Relaxed crystal structures

MgSiN2 (P41212), relaxed in r2SCAN:
{"group": "P4_12_12", "cell": {"a": 5.173, "c": 6.485}, "sites": [["Mg", "4a", 0.8118, 0.8118, 0], ["Si", "4a", 0.1839, 0.1839, 0], ["N", "8b", 0.3479, 0.2828, 0.7811]]}

Mg2AlSi2N5 (P21), relaxed in r2SCAN:
{"group": "P2_1", "cell": {"a": 5.263, "b": 5.041, "c": 8.396, "beta": 108.23}, "sites": [["Al", "2a", 0.3351, 0, 0.0053], ["Si", "2a", 0.9148, 0.0115, 0.1978], ["Si", "2a", 0.523, -0.0002, 0.398], ["Mg", "2a", 0.1334, -0.0072, 0.5984], ["Mg", "2a", 0.7368, -0.0102, 0.7997], ["N", "2a", 0.3203, 0.3723, 0.9768], ["N", "2a", 0.8971, 0.3502, 0.1823], ["N", "2a", 0.5157, 0.3424, 0.4279], ["N", "2a", 0.1692, 0.4093, 0.6248], ["N", "2a", 0.7461, 0.4158, 0.7876]]}

Mg2GaSi2N5 (P21), relaxed in r2SCAN:
{"group": "P2_1", "cell": {"a": 5.285, "b": 5.082, "c": 8.444, "beta": 108.29}, "sites": [["Ga", "2a", 0.3315, 0, 0.0052], ["Si", "2a", 0.9158, 0.0104, 0.2007], ["Si", "2a", 0.523, -0.0025, 0.3994], ["Mg", "2a", 0.134, 0.9926, 0.5961], ["Mg", "2a", 0.7368, 0.99, 0.7973], ["N", "2a", 0.312, 0.38, 0.9783], ["N", "2a", 0.902, 0.3467, 0.1889], ["N", "2a", 0.5162, 0.3385, 0.4281], ["N", "2a", 0.172, 0.4057, 0.625], ["N", "2a", 0.7482, 0.4099, 0.7817]]}

Mg2AlSi2N5 (Cc), no spin, relaxed in r2SCAN:
{"group": "Cc", "cell": {"a": 15.405, "b": 5.54, "c": 4.945, "beta": 89.98}, "sites": [["Al", "4a", 0, 0.3332, 0], ["Si", "4a", 0.1011, 0.8367, -0.0021], ["Mg", "4a", 0.1983, 0.332, -0.0068], ["Si", "4a", 0.2998, 0.8487, 0.0106], ["Mg", "4a", 0.4009, 0.3325, -0.0069], ["N", "4a", 0.0178, 0.3453, 0.3792], ["N", "4a", 0.0899, 0.8711, 0.3538], ["N", "4a", 0.2007, 0.2977, 0.4217], ["N", "4a", 0.2988, 0.8699, 0.3611], ["N", "4a", 0.3932, 0.3031, 0.4162]]}

Mg2AlSi2N5 (Cmc21), no spin, relaxed in r2SCAN:
{"group": "Cmc2_1", "cell": {"a": 3.026, "b": 27.827, "c": 5.018}, "sites": [["Si", "4a", 0, 0.0305, 0.5], ["Mg", "4a", 0, 0.5668, -0.0118], ["Mg", "4a", 0, 0.6347, 0.4905], ["Si", "4a", 0, 0.1703, 0.0111], ["Al", "4a", 0, 0.2341, 0.4954], ["N", "4a", 0, 0.0252, 0.8457], ["N", "4a", 0, 0.5614, 0.4106], ["N", "4a", 0, 0.6413, 0.9076], ["N", "4a", 0, 0.1745, 0.3498], ["N", "4a", 0, 0.2299, 0.8782]]}

Mg2AlSi2N5 (Cm), no spin, relaxed in r2SCAN:
{"group": "Cm", "cell": {"a": 5.518, "b": 15.4, "c": 4.969, "beta": 90.05}, "sites": [["Mg", "2a", 0.3333, 0, 0], ["Mg", "2a", 0.672, 0, 0.5004], ["Si", "4b", 0.844, 0.0991, 0.005], ["Si", "4b", 0.1601, 0.1, 0.5158], ["Mg", "4b", 0.3344, 0.2011, 0.0003], ["Al", "4b", 0.6718, 0.2, 0.5147], ["N", "2a", 0.2967, 0, 0.4228], ["N", "4b", 0.8689, 0.109, 0.3631], ["N", "4b", 0.3319, 0.192, 0.4228], ["N", "2a", 0.7015, 0, 0.9338], ["N", "4b", 0.1289, 0.1007, 0.8623], ["N", "4b", 0.6813, 0.1843, 0.885]]}

Mg2AlSi2N5 (Cc), no spin, relaxed in r2SCAN:
{"group": "Cc", "cell": {"a": 10.644, "b": 5.26, "c": 8.039, "beta": 110.09}, "sites": [["Al", "4a", 0, 0.3309, 0], ["Si", "4a", 0.1007, 0.8165, 0.2075], ["Si", "4a", 0.1975, 0.3262, 0.4003], ["Mg", "4a", 0.2966, 0.8298, 0.597], ["Mg", "4a", 0.4051, 0.3396, 0.7929], ["N", "4a", 0.8387, 0.3125, 0.042], ["N", "4a", 0.9672, 0.7991, 0.2775], ["N", "4a", 0.0674, 0.3282, 0.4973], ["N", "4a", 0.1351, 0.8492, 0.6954], ["N", "4a", 0.23, 0.3597, 0.8564]]}

Mg2AlSi2N5 (Cc), relaxed in r2SCAN:
{"group": "Cc", "cell": {"a": 10.248, "b": 5.526, "c": 8.031, "beta": 112.28}, "sites": [["Al", "4a", 0, 0.3195, 0], ["Mg", "4a", 0.1098, 0.8434, 0.1903], ["Si", "4a", 0.1991, 0.3526, 0.391], ["Mg", "4a", 0.3099, 0.8296, 0.6042], ["Si", "4a", 0.4026, 0.3443, 0.7953], ["N", "4a", 0.8373, 0.2944, 0.0745], ["N", "4a", 0.9611, 0.8662, 0.2978], ["N", "4a", 0.0382, 0.356, 0.4407], ["N", "4a", 0.151, 0.7974, 0.692], ["N", "4a", 0.2636, 0.3584, 0.8719]]}

Mg2AlSi2N5 (P1), relaxed in r2SCAN:
{"group": "P1", "cell": {"a": 5.534, "b": 5.889, "c": 7.241, "alpha": 76.31, "beta": 112.55, "gamma": 89.95}, "sites": [["Al", "1a", 0.333, 0, 0], ["Si", "1a", 0.9509, 0.7923, 0.2016], ["Mg", "1a", 0.5348, 0.6019, 0.3972], ["Si", "1a", 0.1574, 0.3977, 0.6028], ["Mg", "1a", 0.7374, 0.1815, 0.7876], ["Mg", "1a", 0.7729, 0.3062, 0.1933], ["Si", "1a", 0.3543, 0.098, 0.3987], ["Mg", "1a", 0.9737, 0.8869, 0.5931], ["Si", "1a", 0.5784, 0.6965, 0.8056], ["Al", "1a", 0.1656, 0.4898, -0.0054], ["N", "1a", 0.4027, 0.2148, 0.1701], ["N", "1a", 0.036, 0.0144, 0.3281], ["N", "1a", 0.5842, 0.8564, 0.5689], ["N", "1a", 0.2638, 0.5986, 0.7641], ["N", "1a", 0.8096, 0.4599, 0.9203], ["N", "1a", 0.8939, 0.552, 0.3741], ["N", "1a", 0.4009, 0.315, 0.5313], ["N", "1a", 0.079, 0.1529, 0.7431], ["N", "1a", 0.6475, 0.8851, 0.9799], ["N", "1a", 0.2071, 0.7379, 0.1267]]}
